Relaxed structures from a DFT study of an adlayer of SiH3 on Si-terminated tetragonal MoSi2(112)

They can include metastable forms and reference structures, such as a clean host or a free molecule. Learned potentials proposed many of the starting structures, and made any amorphous part.

A slab (H27Mo24Si69), relaxed in rev-vdW-DF2 with the first 48 atoms held:
120
Lattice="12.8556 0 0 -3.222 9.6417 0 0 0 25" pbc="T T F"
Si 3.178 3.18 6
Si 9.606 3.18 6
Si -0.039 6.394 6
Si 6.389 6.394 6
Si 3.172 9.608 6
Si 9.6 9.608 6
Si 5.609 2.397 6.673
Si 12.036 2.397 6.673
Si 2.392 5.611 6.673
Si 8.82 5.611 6.673
Si -0.825 8.825 6.673
Si 5.603 8.825 6.673
Mo 1.581 1.583 7.321
Mo 8.009 1.583 7.321
Mo 4.793 4.797 7.321
Mo 11.22 4.797 7.321
Mo 1.576 8.011 7.321
Mo 8.004 8.011 7.321
Si 3.982 0.769 7.968
Si 10.41 0.769 7.968
Si 0.765 3.983 7.968
Si 7.193 3.983 7.968
Si 3.977 7.197 7.968
Si 10.404 7.197 7.968
Si 3.196 3.199 8.641
Si 9.624 3.199 8.641
Si -0.02 6.413 8.641
Si 6.407 6.413 8.641
Si 3.191 9.627 8.641
Si 9.619 9.627 8.641
Mo 5.597 2.385 9.289
Mo 12.024 2.385 9.289
Mo 2.38 5.599 9.289
Mo 8.808 5.599 9.289
Mo -0.836 8.813 9.289
Mo 5.591 8.813 9.289
Si 1.57 1.571 9.937
Si 7.997 1.571 9.937
Si 4.781 4.785 9.937
Si 11.209 4.785 9.937
Si 1.564 7.999 9.937
Si 7.992 7.999 9.937
Si 4 0.787 10.609
Si 10.428 0.787 10.609
Si 0.784 4.001 10.609
Si 7.212 4.001 10.609
Si 3.995 7.215 10.609
Si 10.423 7.215 10.609
Mo 6.417 6.411 11.249
Mo 9.633 9.609 11.241
Mo 3.182 3.178 11.252
Mo 9.635 3.204 11.254
Mo -0.033 6.4 11.257
Mo 3.179 9.628 11.263
Si 5.609 2.395 11.883
Si 12.033 2.4 11.902
Si 2.401 5.596 11.894
Si 8.829 5.617 11.901
Si -0.823 8.818 11.925
Si 5.618 8.823 11.883
Si 1.607 1.563 12.672
Si 8.007 1.567 12.743
Si 4.822 4.791 12.735
Si 11.209 4.768 12.691
Si 1.633 7.999 12.684
Si 7.983 7.986 12.724
Mo 10.438 0.779 13.12
Mo 7.227 4.004 13.096
Mo 4.033 7.225 13.114
Mo 4.029 0.817 13.247
Mo 0.8 4.006 13.232
Mo -2.4 7.231 13.259
Si 9.587 9.544 13.748
Si 9.607 3.103 13.846
Si -0.017 6.301 13.825
Si 3.195 3.195 13.852
Si 6.416 6.34 13.851
Si 3.228 9.524 13.868
Si -0.489 2.077 14.525
Si 6.016 2.23 14.494
Si 8.952 5.45 14.513
Si 2.85 5.472 14.526
Si 5.788 8.732 14.507
Si -0.161 8.489 14.584
Si 3.138 1.403 15.561
H 2.907 2.957 15.635
Si -0.058 4.51 15.588
H -0.282 6.057 15.649
Si 10.027 7.729 15.792
H 1.757 1.057 16.019
H 11.396 4.228 16.041
H 8.559 7.846 16.089
H -2.29 8.977 16.429
H 4.063 1.353 16.729
H 10.597 6.664 16.694
Si 6.47 1.966 16.813
H 0.85 4.354 16.765
H 7.089 4.575 16.753
Si 8.483 5.108 16.841
H 4.869 5.451 16.809
Si 11.898 1.719 16.855
H 7.952 2.14 16.898
Si 3.38 5.287 16.853
Si 0.39 8.21 16.939
H 1.871 8.396 16.89
Si 5.641 8.552 16.875
H 11.757 0.248 17.017
H 10.589 2.341 17.205
H 4.233 8.217 17.233
H 6.153 0.578 17.256
H 6.521 7.443 17.347
H 9.391 4.048 17.37
H 3.076 3.996 17.542
H 0.101 6.882 17.545
H 9.247 0.165 17.581
H 5.791 2.924 17.733
H 2.787 6.384 17.665
H 0.091 2.211 17.802
H 8.451 6.22 17.832
H -0.215 9.228 17.846

A slab (H27Mo24Si69), relaxed in rev-vdW-DF2 with the first 48 atoms held:
120
Lattice="12.8556 0 0 -3.222 9.6417 0 0 0 25" pbc="T T F"
Si 3.178 3.18 6
Si 9.606 3.18 6
Si -0.039 6.394 6
Si 6.389 6.394 6
Si 3.172 9.608 6
Si 9.6 9.608 6
Si 5.609 2.397 6.673
Si 12.036 2.397 6.673
Si 2.392 5.611 6.673
Si 8.82 5.611 6.673
Si -0.825 8.825 6.673
Si 5.603 8.825 6.673
Mo 1.581 1.583 7.321
Mo 8.009 1.583 7.321
Mo 4.793 4.797 7.321
Mo 11.22 4.797 7.321
Mo 1.576 8.011 7.321
Mo 8.004 8.011 7.321
Si 3.982 0.769 7.968
Si 10.41 0.769 7.968
Si 0.765 3.983 7.968
Si 7.193 3.983 7.968
Si 3.977 7.197 7.968
Si 10.404 7.197 7.968
Si 3.196 3.199 8.641
Si 9.624 3.199 8.641
Si -0.02 6.413 8.641
Si 6.407 6.413 8.641
Si 3.191 9.627 8.641
Si 9.619 9.627 8.641
Mo 5.597 2.385 9.289
Mo 12.024 2.385 9.289
Mo 2.38 5.599 9.289
Mo 8.808 5.599 9.289
Mo -0.836 8.813 9.289
Mo 5.591 8.813 9.289
Si 1.57 1.571 9.937
Si 7.997 1.571 9.937
Si 4.781 4.785 9.937
Si 11.209 4.785 9.937
Si 1.564 7.999 9.937
Si 7.992 7.999 9.937
Si 4 0.787 10.609
Si 10.428 0.787 10.609
Si 0.784 4.001 10.609
Si 7.212 4.001 10.609
Si 3.995 7.215 10.609
Si 10.423 7.215 10.609
Mo 3.176 3.202 11.228
Mo 3.196 9.605 11.249
Mo 12.85 0 11.258
Mo 9.617 3.206 11.28
Mo -0.01 6.391 11.304
Mo 6.392 6.382 11.258
Si 5.582 2.384 11.912
Si 12.033 2.387 11.899
Si 2.344 5.63 11.869
Si 8.828 5.599 11.895
Si -0.814 8.845 11.883
Si 5.615 8.822 11.883
Si 1.632 1.621 12.645
Si 4.904 4.735 12.565
Si 8.029 1.569 12.727
Si 11.235 4.801 12.725
Si 1.589 8.006 12.706
Si 8.027 8.015 12.724
Mo 4.037 0.792 13.149
Mo 10.439 0.778 13.108
Mo 10.418 7.235 13.099
Mo 4.053 7.229 13.211
Mo 0.795 3.946 13.309
Mo 7.23 4.024 13.259
Si 6.454 6.39 13.812
Si 3.2 9.514 13.775
Si 9.622 9.579 13.833
Si 9.646 3.123 13.876
Si -0.121 6.666 13.86
Si 3.033 5.027 14.109
Si 6 2.054 14.532
Si 12.069 2.221 14.525
Si 3.035 2.701 14.504
Si 9.146 5.497 14.528
Si 6.035 8.66 14.528
Si -0.902 9.002 14.554
H 0.876 3.803 15.12
Si 6.335 4.502 15.636
Si 0.016 5.159 15.56
Si 3.245 7.068 15.578
H 2.771 5.486 15.758
H 4.935 4.102 16.025
H -1.348 4.733 15.993
H 6.228 5.998 15.961
H 1.943 7.643 16.037
H 8.241 1.737 16.611
Si 6.772 1.474 16.71
H 7.211 4.01 16.748
H 8.099 8.405 16.688
H 0.858 5.426 16.751
H 4.148 6.984 16.765
Si 6.613 8.546 16.828
H 3.333 9.633 16.85
Si 11.873 2.147 16.9
Si 2.801 2.65 16.876
Si 9.247 5.626 16.932
Si -0.679 8.694 16.908
H 10.425 2.301 17.219
H 10.341 6.595 17.224
H -0.334 7.272 17.206
H 1.73 1.698 17.291
H 12.344 0.822 17.396
H 2.454 3.99 17.437
H 0.465 9.518 17.398
H 9.554 0.193 17.515
H 4.068 2.207 17.516
H 9.608 4.297 17.509
H -0.236 3.216 17.631
H 8.036 6.111 17.645
H 6.099 7.451 17.701
H -1.918 9.03 17.67
H 6.25 2.11 17.955

A slab (H30Mo24Si70), relaxed in rev-vdW-DF2 with the first 48 atoms held:
124
Lattice="12.8556 0 0 -3.222 9.6417 0 0 0 25" pbc="T T F"
Si 3.178 3.18 6
Si 9.606 3.18 6
Si -0.039 6.394 6
Si 6.389 6.394 6
Si 3.172 9.608 6
Si 9.6 9.608 6
Si 5.609 2.397 6.673
Si 12.036 2.397 6.673
Si 2.392 5.611 6.673
Si 8.82 5.611 6.673
Si -0.825 8.825 6.673
Si 5.603 8.825 6.673
Mo 1.581 1.583 7.321
Mo 8.009 1.583 7.321
Mo 4.793 4.797 7.321
Mo 11.22 4.797 7.321
Mo 1.576 8.011 7.321
Mo 8.004 8.011 7.321
Si 3.982 0.769 7.968
Si 10.41 0.769 7.968
Si 0.765 3.983 7.968
Si 7.193 3.983 7.968
Si 3.977 7.197 7.968
Si 10.404 7.197 7.968
Si 3.196 3.199 8.641
Si 9.624 3.199 8.641
Si -0.02 6.413 8.641
Si 6.407 6.413 8.641
Si 3.191 9.627 8.641
Si 9.619 9.627 8.641
Mo 5.597 2.385 9.289
Mo 12.024 2.385 9.289
Mo 2.38 5.599 9.289
Mo 8.808 5.599 9.289
Mo -0.836 8.813 9.289
Mo 5.591 8.813 9.289
Si 1.57 1.571 9.937
Si 7.997 1.571 9.937
Si 4.781 4.785 9.937
Si 11.209 4.785 9.937
Si 1.564 7.999 9.937
Si 7.992 7.999 9.937
Si 4 0.787 10.609
Si 10.428 0.787 10.609
Si 0.784 4.001 10.609
Si 7.212 4.001 10.609
Si 3.995 7.215 10.609
Si 10.423 7.215 10.609
Mo -0.031 6.409 11.241
Mo 6.413 6.386 11.24
Mo 9.626 9.602 11.228
Mo 3.195 3.18 11.274
Mo 9.616 3.207 11.27
Mo 3.183 9.63 11.261
Si 5.609 2.39 11.912
Si 12.05 2.387 11.89
Si 8.829 5.619 11.921
Si -0.818 8.831 11.915
Si 5.616 8.821 11.896
Si 2.393 5.595 11.98
Si 4.85 4.771 12.635
Si 1.613 1.559 12.712
Si 8.022 1.554 12.704
Si 11.203 4.77 12.679
Si 1.614 8.001 12.683
Si 8.03 8.009 12.676
Mo 10.449 0.778 13.107
Mo 4.057 7.208 13.136
Mo 4.039 0.813 13.235
Mo 0.752 3.98 13.167
Mo 7.261 4.038 13.223
Mo -2.407 7.255 13.239
Si -0.02 6.293 13.732
Si 6.433 6.432 13.786
Si 9.6 9.634 13.773
Si 9.652 3.036 13.861
Si 3.113 3.286 13.902
Si 3.234 9.449 13.865
Si 6.1 2.066 14.493
Si -0.609 2.221 14.533
Si 9.353 5.279 14.595
Si -0.247 8.449 14.576
Si 5.943 8.701 14.551
Si 3.445 5.511 14.834
Si 3.132 1.361 15.525
Si 6.451 4.545 15.556
Si 9.609 7.858 15.606
H 2.892 2.909 15.679
Si 0.544 4.562 15.652
H 5.024 4.098 15.796
H 1.746 0.978 15.924
H 8.188 7.51 15.912
H 9.549 9.365 15.903
H 6.318 6.019 15.956
H -0.849 4.918 16.074
H 1.329 5.778 16.107
H 1.025 3.539 16.648
H 4.01 1.217 16.727
Si 6.506 1.64 16.805
H 7.166 4.013 16.754
H -2.424 7.433 16.781
H 6.229 0.178 16.947
Si 11.983 1.846 16.902
Si 5.675 8.427 16.922
H 10.887 0.834 16.975
H 7.967 1.866 16.993
Si 9.439 4.989 17.025
Si 0.086 8.13 16.951
H 4.321 7.828 17.115
H 9.256 3.52 17.214
H 1.561 8.243 17.152
Si 3.529 5.287 17.27
H -0.366 6.784 17.39
H 6.701 7.544 17.55
H 0.339 1.317 17.598
H 3.147 3.889 17.629
H 10.744 5.365 17.634
H 8.931 0.078 17.653
H 11.531 3.051 17.651
H 4.909 5.511 17.794
H 8.377 5.728 17.772
H -0.605 9.135 17.814
H 5.749 2.368 17.867
H 2.597 6.229 17.956

A slab (H30Mo24Si70), relaxed in rev-vdW-DF2 with the first 48 atoms held:
124
Lattice="12.8556 0 0 -3.222 9.6417 0 0 0 25" pbc="T T F"
Si 3.178 3.18 6
Si 9.606 3.18 6
Si -0.039 6.394 6
Si 6.389 6.394 6
Si 3.172 9.608 6
Si 9.6 9.608 6
Si 5.609 2.397 6.673
Si 12.036 2.397 6.673
Si 2.392 5.611 6.673
Si 8.82 5.611 6.673
Si -0.825 8.825 6.673
Si 5.603 8.825 6.673
Mo 1.581 1.583 7.321
Mo 8.009 1.583 7.321
Mo 4.793 4.797 7.321
Mo 11.22 4.797 7.321
Mo 1.576 8.011 7.321
Mo 8.004 8.011 7.321
Si 3.982 0.769 7.968
Si 10.41 0.769 7.968
Si 0.765 3.983 7.968
Si 7.193 3.983 7.968
Si 3.977 7.197 7.968
Si 10.404 7.197 7.968
Si 3.196 3.199 8.641
Si 9.624 3.199 8.641
Si -0.02 6.413 8.641
Si 6.407 6.413 8.641
Si 3.191 9.627 8.641
Si 9.619 9.627 8.641
Mo 5.597 2.385 9.289
Mo 12.024 2.385 9.289
Mo 2.38 5.599 9.289
Mo 8.808 5.599 9.289
Mo -0.836 8.813 9.289
Mo 5.591 8.813 9.289
Si 1.57 1.571 9.937
Si 7.997 1.571 9.937
Si 4.781 4.785 9.937
Si 11.209 4.785 9.937
Si 1.564 7.999 9.937
Si 7.992 7.999 9.937
Si 4 0.787 10.609
Si 10.428 0.787 10.609
Si 0.784 4.001 10.609
Si 7.212 4.001 10.609
Si 3.995 7.215 10.609
Si 10.423 7.215 10.609
Mo 6.416 6.389 11.236
Mo 9.629 9.604 11.232
Mo 3.186 3.176 11.252
Mo 9.612 3.204 11.268
Mo -0.024 6.397 11.266
Mo 3.176 9.634 11.265
Si 5.609 2.4 11.906
Si 12.042 2.388 11.905
Si 2.397 5.6 11.894
Si 8.824 5.61 11.922
Si -0.821 8.813 11.924
Si 5.623 8.828 11.883
Si 1.619 1.567 12.669
Si 8.027 1.56 12.699
Si 4.811 4.783 12.693
Si 11.225 4.754 12.679
Si 1.617 8.003 12.678
Si 8.007 7.992 12.664
Mo 10.458 0.77 13.107
Mo 4.03 7.222 13.098
Mo 0.803 4.003 13.23
Mo 7.233 4.044 13.243
Mo -2.405 7.227 13.217
Mo 4.027 0.819 13.256
Si 3.185 3.211 13.841
Si -0.024 6.337 13.84
Si 6.38 6.413 13.774
Si 9.618 9.547 13.768
Si 9.65 3.001 13.86
Si 3.225 9.452 13.865
Si 6.094 2.079 14.484
Si 2.854 5.482 14.51
Si 5.861 8.696 14.535
Si -0.386 2.049 14.583
Si 9.385 5.211 14.583
Si -0.301 8.528 14.61
Si 9.419 7.699 15.494
Si 3.167 1.437 15.581
Si 0.016 4.528 15.561
Si 6.428 4.528 15.647
H -0.445 6.021 15.626
H 8.939 9.168 15.587
H 2.994 2.975 15.763
H 8.07 7.12 15.786
H 1.752 1.067 15.911
H 5.016 4.114 15.959
H -1.29 3.986 16.053
H 6.418 5.962 16.135
H 7.243 3.853 16.71
H 0.938 4.556 16.727
H 10.227 7.598 16.749
H 6.125 0.092 16.787
H 4.001 1.194 16.797
Si 6.527 1.534 16.755
H 8.013 1.615 16.902
Si 3.105 5.665 16.881
Si 6.027 8.703 16.939
Si -0.371 1.754 17.014
Si 9.521 4.946 17.023
Si -0.151 8.296 17.05
H 4.407 6.363 17.073
H 9.451 3.468 17.225
H 9.978 0.314 17.284
H 1.261 8.598 17.414
H -0.076 0.361 17.454
H 2.049 6.536 17.466
H -0.455 6.916 17.519
H 6.814 7.558 17.485
H 11.168 2.154 17.584
H 0.681 2.613 17.634
H 3.131 4.371 17.628
H 10.8 5.442 17.609
H 4.709 8.703 17.63
H 8.423 5.609 17.789
H -1.05 9.223 17.795
H 5.874 2.231 17.904

A slab (H30Mo24Si70), relaxed in rev-vdW-DF2 with the first 48 atoms held:
124
Lattice="12.8556 0 0 -3.222 9.6417 0 0 0 25" pbc="T T F"
Si 3.178 3.18 6
Si 9.606 3.18 6
Si -0.039 6.394 6
Si 6.389 6.394 6
Si 3.172 9.608 6
Si 9.6 9.608 6
Si 5.609 2.397 6.673
Si 12.036 2.397 6.673
Si 2.392 5.611 6.673
Si 8.82 5.611 6.673
Si -0.825 8.825 6.673
Si 5.603 8.825 6.673
Mo 1.581 1.583 7.321
Mo 8.009 1.583 7.321
Mo 4.793 4.797 7.321
Mo 11.22 4.797 7.321
Mo 1.576 8.011 7.321
Mo 8.004 8.011 7.321
Si 3.982 0.769 7.968
Si 10.41 0.769 7.968
Si 0.765 3.983 7.968
Si 7.193 3.983 7.968
Si 3.977 7.197 7.968
Si 10.404 7.197 7.968
Si 3.196 3.199 8.641
Si 9.624 3.199 8.641
Si -0.02 6.413 8.641
Si 6.407 6.413 8.641
Si 3.191 9.627 8.641
Si 9.619 9.627 8.641
Mo 5.597 2.385 9.289
Mo 12.024 2.385 9.289
Mo 2.38 5.599 9.289
Mo 8.808 5.599 9.289
Mo -0.836 8.813 9.289
Mo 5.591 8.813 9.289
Si 1.57 1.571 9.937
Si 7.997 1.571 9.937
Si 4.781 4.785 9.937
Si 11.209 4.785 9.937
Si 1.564 7.999 9.937
Si 7.992 7.999 9.937
Si 4 0.787 10.609
Si 10.428 0.787 10.609
Si 0.784 4.001 10.609
Si 7.212 4.001 10.609
Si 3.995 7.215 10.609
Si 10.423 7.215 10.609
Mo 3.207 3.179 11.227
Mo -0.011 6.412 11.241
Mo 9.613 3.179 11.252
Mo 6.397 6.399 11.255
Mo 3.184 9.611 11.252
Mo 9.608 9.622 11.263
Si 5.609 2.39 11.919
Si 12.051 2.394 11.897
Si 2.405 5.612 11.902
Si 8.838 5.603 11.901
Si -0.815 8.826 11.901
Si 5.604 8.816 11.925
Si 1.564 1.552 12.691
Si 8.048 1.559 12.675
Si -1.6 4.793 12.687
Si 4.802 4.767 12.664
Si 1.569 7.959 12.691
Si 8.072 8.001 12.679
Mo 0.826 3.993 13.098
Mo -2.383 7.217 13.122
Mo 4.014 0.8 13.212
Mo 10.459 0.819 13.221
Mo 7.241 4.021 13.224
Mo 4.021 7.23 13.243
Si 3.169 3.12 13.792
Si 9.658 3.193 13.812
Si -0.003 6.233 13.844
Si 6.406 6.324 13.81
Si 3.142 9.541 13.826
Si 9.646 9.513 13.885
Si -0.376 2.198 14.519
Si 9.271 5.448 14.53
Si -0.392 8.472 14.503
Si 6.232 2.074 14.615
Si 2.797 5.298 14.571
Si 6.296 8.498 14.582
Si 3.157 1.312 15.54
Si 9.591 1.331 15.547
Si 6.314 4.535 15.53
H 2.74 2.812 15.612
H 5.961 6.052 15.598
Si 3.269 7.821 15.6
H 2.73 9.297 15.585
H 9.285 2.818 15.813
H 8.26 0.73 15.901
H 4.924 4.093 15.882
H 1.84 0.806 16.058
H 1.982 7.329 16.203
H 10.491 1.056 16.704
H 4.088 1.287 16.701
H 4.238 8.012 16.718
H 7.151 4.457 16.761
H -1.661 5.204 16.841
Si -0.218 2.244 16.91
Si 9.705 5.295 16.862
Si -0.485 8.106 16.869
Si 2.838 5.035 17
Si 6.811 8.206 16.954
H 8.27 8.52 17.03
Si 6.397 1.885 17.117
H -0.128 6.674 17.069
H 1.047 2.96 17.234
H -1.889 8.33 17.33
H 6.614 6.811 17.442
H -0.139 0.87 17.493
H 3.262 3.697 17.5
H 6.218 0.47 17.555
H 7.745 2.322 17.586
H 11.536 2.994 17.577
H 9.179 4.138 17.645
H 1.504 5.359 17.583
H 3.842 5.997 17.553
H 9.312 6.551 17.556
H 0.436 8.927 17.712
H 5.393 2.714 17.85
H 6.046 9.079 17.893

A slab (H30Mo24Si70), relaxed in rev-vdW-DF2 with the first 48 atoms held:
124
Lattice="12.8556 0 0 -3.222 9.6417 0 0 0 25" pbc="T T F"
Si 3.178 3.18 6
Si 9.606 3.18 6
Si -0.039 6.394 6
Si 6.389 6.394 6
Si 3.172 9.608 6
Si 9.6 9.608 6
Si 5.609 2.397 6.673
Si 12.036 2.397 6.673
Si 2.392 5.611 6.673
Si 8.82 5.611 6.673
Si -0.825 8.825 6.673
Si 5.603 8.825 6.673
Mo 1.581 1.583 7.321
Mo 8.009 1.583 7.321
Mo 4.793 4.797 7.321
Mo 11.22 4.797 7.321
Mo 1.576 8.011 7.321
Mo 8.004 8.011 7.321
Si 3.982 0.769 7.968
Si 10.41 0.769 7.968
Si 0.765 3.983 7.968
Si 7.193 3.983 7.968
Si 3.977 7.197 7.968
Si 10.404 7.197 7.968
Si 3.196 3.199 8.641
Si 9.624 3.199 8.641
Si -0.02 6.413 8.641
Si 6.407 6.413 8.641
Si 3.191 9.627 8.641
Si 9.619 9.627 8.641
Mo 5.597 2.385 9.289
Mo 12.024 2.385 9.289
Mo 2.38 5.599 9.289
Mo 8.808 5.599 9.289
Mo -0.836 8.813 9.289
Mo 5.591 8.813 9.289
Si 1.57 1.571 9.937
Si 7.997 1.571 9.937
Si 4.781 4.785 9.937
Si 11.209 4.785 9.937
Si 1.564 7.999 9.937
Si 7.992 7.999 9.937
Si 4 0.787 10.609
Si 10.428 0.787 10.609
Si 0.784 4.001 10.609
Si 7.212 4.001 10.609
Si 3.995 7.215 10.609
Si 10.423 7.215 10.609
Mo 3.176 3.203 11.219
Mo 6.392 6.381 11.25
Mo 3.197 9.607 11.249
Mo 9.626 3.21 11.282
Mo -0.031 6.397 11.311
Mo 9.63 9.616 11.263
Si 5.59 2.393 11.901
Si 12.04 2.377 11.902
Si 2.336 5.636 11.865
Si 8.821 5.601 11.923
Si -0.816 8.829 11.892
Si 5.617 8.819 11.897
Si 1.667 1.635 12.608
Si 4.912 4.739 12.552
Si 8.021 1.553 12.703
Si -1.59 4.792 12.716
Si 1.587 8.007 12.711
Si 8.009 8.002 12.683
Mo 4.053 0.804 13.129
Mo 10.453 0.77 13.11
Mo 7.243 4.019 13.241
Mo 4.037 7.228 13.192
Mo 10.395 7.253 13.223
Mo 0.808 3.924 13.302
Si 0.047 0.005 13.845
Si 6.402 6.402 13.836
Si 3.202 9.517 13.79
Si 9.644 3.033 13.853
Si -0.097 6.699 13.891
Si 3.04 5.015 14.082
Si 5.992 2.081 14.499
Si 3.044 2.694 14.51
Si 12.103 2.206 14.55
Si 9.298 5.243 14.605
Si 6.069 8.665 14.585
Si -0.803 9.077 14.559
H 0.916 3.785 15.107
Si 6.277 4.529 15.543
Si 0.072 5.157 15.541
Si 9.466 7.73 15.547
Si 3.253 7.047 15.555
H 2.769 5.475 15.729
H 6.132 6.065 15.744
H 9.344 9.252 15.788
H 4.864 4.184 15.925
H -1.292 4.71 15.927
H 8.059 7.341 15.871
H 1.981 7.639 16.068
H 8.216 1.49 16.476
Si 6.729 1.487 16.669
H 4.186 6.913 16.72
H 10.277 7.335 16.743
H 7.07 4.203 16.758
H 0.88 5.41 16.759
H 6.233 0.09 16.861
Si 11.977 2.127 16.949
Si 2.896 2.71 16.897
Si -0.527 8.771 16.931
Si 6.212 8.519 17.01
Si 9.324 5.011 17.076
H -0.28 7.327 17.231
H 10.537 2.145 17.32
H 9.029 3.567 17.296
H 0.721 9.52 17.265
H 1.837 1.791 17.395
H 2.598 4.071 17.436
H 7.378 9.374 17.366
H -0.258 0.899 17.519
H 4.185 2.267 17.494
H 6.48 7.152 17.547
H -0.211 3.3 17.592
H 10.639 5.289 17.729
H 8.308 5.827 17.802
H 5.028 9.029 17.758
H -1.613 9.241 17.837
H 6.42 2.258 17.91

A slab (H36Mo24Si72), relaxed in rev-vdW-DF2 with the first 48 atoms held:
132
Lattice="12.8556 0 0 -3.222 9.6417 0 0 0 25" pbc="T T F"
Si 3.178 3.18 6
Si 9.606 3.18 6
Si -0.039 6.394 6
Si 6.389 6.394 6
Si 3.172 9.608 6
Si 9.6 9.608 6
Si 5.609 2.397 6.673
Si 12.036 2.397 6.673
Si 2.392 5.611 6.673
Si 8.82 5.611 6.673
Si -0.825 8.825 6.673
Si 5.603 8.825 6.673
Mo 1.581 1.583 7.321
Mo 8.009 1.583 7.321
Mo 4.793 4.797 7.321
Mo 11.22 4.797 7.321
Mo 1.576 8.011 7.321
Mo 8.004 8.011 7.321
Si 3.982 0.769 7.968
Si 10.41 0.769 7.968
Si 0.765 3.983 7.968
Si 7.193 3.983 7.968
Si 3.977 7.197 7.968
Si 10.404 7.197 7.968
Si 3.196 3.199 8.641
Si 9.624 3.199 8.641
Si -0.02 6.413 8.641
Si 6.407 6.413 8.641
Si 3.191 9.627 8.641
Si 9.619 9.627 8.641
Mo 5.597 2.385 9.289
Mo 12.024 2.385 9.289
Mo 2.38 5.599 9.289
Mo 8.808 5.599 9.289
Mo -0.836 8.813 9.289
Mo 5.591 8.813 9.289
Si 1.57 1.571 9.937
Si 7.997 1.571 9.937
Si 4.781 4.785 9.937
Si 11.209 4.785 9.937
Si 1.564 7.999 9.937
Si 7.992 7.999 9.937
Si 4 0.787 10.609
Si 10.428 0.787 10.609
Si 0.784 4.001 10.609
Si 7.212 4.001 10.609
Si 3.995 7.215 10.609
Si 10.423 7.215 10.609
Mo 3.189 3.179 11.26
Mo 9.617 3.179 11.26
Mo -0.028 6.393 11.26
Mo 6.4 6.393 11.26
Mo 3.183 9.607 11.26
Mo 9.611 9.607 11.26
Si 5.619 2.384 11.924
Si 12.047 2.384 11.924
Si 2.403 5.598 11.924
Si 8.83 5.598 11.924
Si -0.814 8.812 11.924
Si 5.614 8.812 11.924
Si 1.619 1.552 12.638
Si 8.047 1.552 12.639
Si 4.831 4.766 12.639
Si 11.258 4.766 12.638
Si 1.614 7.98 12.639
Si 8.042 7.98 12.639
Mo 4.037 0.797 13.219
Mo 10.465 0.796 13.219
Mo 0.821 4.01 13.219
Mo 7.249 4.01 13.219
Mo -2.396 7.224 13.219
Mo 4.032 7.224 13.219
Si 3.194 3.113 13.808
Si 9.621 3.113 13.808
Si -0.023 6.327 13.809
Si 6.404 6.327 13.809
Si 3.188 9.541 13.808
Si 9.616 9.541 13.808
Si -0.198 2.055 14.625
Si 6.23 2.055 14.625
Si 3.014 5.269 14.625
Si 9.442 5.269 14.625
Si -0.203 8.483 14.625
Si 6.225 8.483 14.625
Si 3.162 1.311 15.524
Si 9.59 1.311 15.524
Si -0.054 4.525 15.524
Si 6.374 4.525 15.524
Si 3.157 7.739 15.524
Si 9.585 7.739 15.524
H 2.777 2.809 15.658
H 9.206 2.809 15.658
H -0.438 6.023 15.657
H 5.988 6.023 15.657
H 2.773 9.237 15.658
H 9.2 9.237 15.658
H 1.799 0.779 15.855
H 8.227 0.779 15.854
H 5.011 3.993 15.855
H 11.439 3.994 15.854
H 1.794 7.207 15.854
H 8.222 7.207 15.855
H 3.982 1.189 16.765
H 10.41 1.188 16.765
H 0.765 4.403 16.765
H 7.194 4.404 16.765
H -2.451 7.617 16.765
H 3.976 7.617 16.765
Si -0.025 1.86 17.114
Si 6.405 1.86 17.113
Si 3.187 5.073 17.113
Si 9.617 5.074 17.113
Si -0.028 8.288 17.113
Si 6.398 8.287 17.113
H 6.272 0.44 17.546
H 12.697 0.44 17.546
H 3.053 3.654 17.546
H 9.483 3.654 17.545
H -0.161 6.868 17.546
H 6.264 6.867 17.545
H 1.31 2.323 17.593
H 7.739 2.324 17.591
H 4.521 5.537 17.593
H 10.951 5.538 17.592
H 1.306 8.752 17.592
H 7.732 8.75 17.593
H 5.371 2.652 17.846
H 11.797 2.652 17.845
H 2.153 5.866 17.845
H 8.583 5.866 17.846
H -1.062 9.079 17.846
H 5.364 9.079 17.845
